Relaxed surfaces of VSI (C2/m)

Miller indices refer to the conventional cell with roughly a = 13.8 Å, b = 3.7 Å, c = 6.3 Å, beta = 113.5°. A slab's termination, or an adsorbate's site, needn't be the most stable one. Unless it was free, the lattice is the bulk crystal's, which may come from another functional.

A (100) slab (4 I, 4 S and 4 V atoms, net moment 8 μB), relaxed in r2SCAN+rVV10:
12
Lattice="3.6959 0 0 0 6.2952 0 0 0 24.0575" pbc="T T F"
I 0 4.405 7.263
S 1.848 1.22 7.448
V 0 0.564 8.834
V 1.848 2.987 8.877
S 0 2.335 10.262
I 1.848 5.438 10.438
I 1.848 1.663 13.62
S 0 4.767 13.795
V 0 0.243 15.224
V 1.848 4.115 15.181
S 1.848 5.882 16.61
I 0 2.697 16.795

A (401) slab (10 I, 10 S and 10 V atoms, net moment 20 μB), relaxed in r2SCAN+rVV10:
30
Lattice="3.6959 0 0 1.8479 16.5882 0 0 0 27.1901" pbc="T T F"
S 1.848 11.882 7.475
I 3.696 15.048 8.337
V 3.696 10.872 8.616
I 1.848 8.885 9.056
V 1.848 13.185 9.38
S 3.696 1.332 9.638
S 3.696 12.061 10.477
V 1.848 0.212 10.684
I 1.848 4.379 10.677
V 3.696 2.446 11.625
I 1.848 14.899 11.681
S 3.696 7.171 12.082
S 1.848 1.324 12.667
V 1.848 6.023 13.094
I 1.848 10.149 13.18
I 3.696 4.1 14.01
V 3.696 8.225 14.096
S 3.696 12.925 14.523
S 1.848 7.077 15.108
I 1.848 15.938 15.509
V 1.848 11.803 15.565
I 3.696 9.869 16.513
V 3.696 14.037 16.506
S 1.848 2.188 16.713
S 1.848 12.917 17.552
V 3.696 1.064 17.81
I 3.696 5.364 18.134
V 1.848 3.377 18.574
I 3.696 15.789 18.853
S 3.696 2.367 19.715

A (40-1) slab (8 I, 8 S and 8 V atoms, net moment 16 μB), relaxed in r2SCAN+rVV10:
24
Lattice="3.6959 0 0 1.8479 11.7032 0 0 0 30.2817" pbc="T T F"
I 1.848 9.501 7.729
S 3.696 6.273 9.159
V 3.696 8.461 9.479
I 1.848 3.471 10.634
V 1.848 6.37 10.733
S 1.848 8.665 10.984
S 3.696 0.834 12.501
V 3.696 3.099 12.76
I 3.696 6.011 12.825
V 1.848 1.034 14.029
I 3.696 9.844 14.124
S 1.848 3.294 14.274
S 1.848 7.299 16.008
I 3.696 0.748 16.158
V 1.848 9.558 16.253
I 3.696 4.582 17.457
V 3.696 7.494 17.522
S 3.696 9.758 17.781
S 1.848 1.928 19.298
V 1.848 4.223 19.549
I 1.848 7.121 19.647
V 3.696 2.131 20.802
S 3.696 4.319 21.123
I 1.848 1.091 22.552

A (201) slab (8 I, 8 S and 8 V atoms, net moment 16 μB), relaxed in r2SCAN+rVV10:
24
Lattice="3.6959 0 0 1.8479 11.0332 0 0 0 28.3364" pbc="T T F"
S 1.848 4.942 7.39
I 1.848 1.664 8.268
V 3.696 3.7 8.276
I 3.696 7.838 8.949
V 1.848 5.783 9.54
S 3.696 4.442 10.355
S 1.848 10.316 10.884
V 3.696 8.99 11.648
I 1.848 6.916 12.177
I 1.848 1.987 12.572
V 1.848 10.947 13.071
S 3.696 9.619 13.834
S 3.696 4.417 14.503
V 1.848 3.09 15.266
I 3.696 1.017 15.765
I 1.848 7.121 16.16
V 3.696 5.047 16.689
S 1.848 3.721 17.453
S 3.696 9.595 17.981
V 1.848 8.253 18.797
I 3.696 6.199 19.387
I 3.696 1.34 20.068
V 3.696 10.336 20.06
S 1.848 9.095 20.946
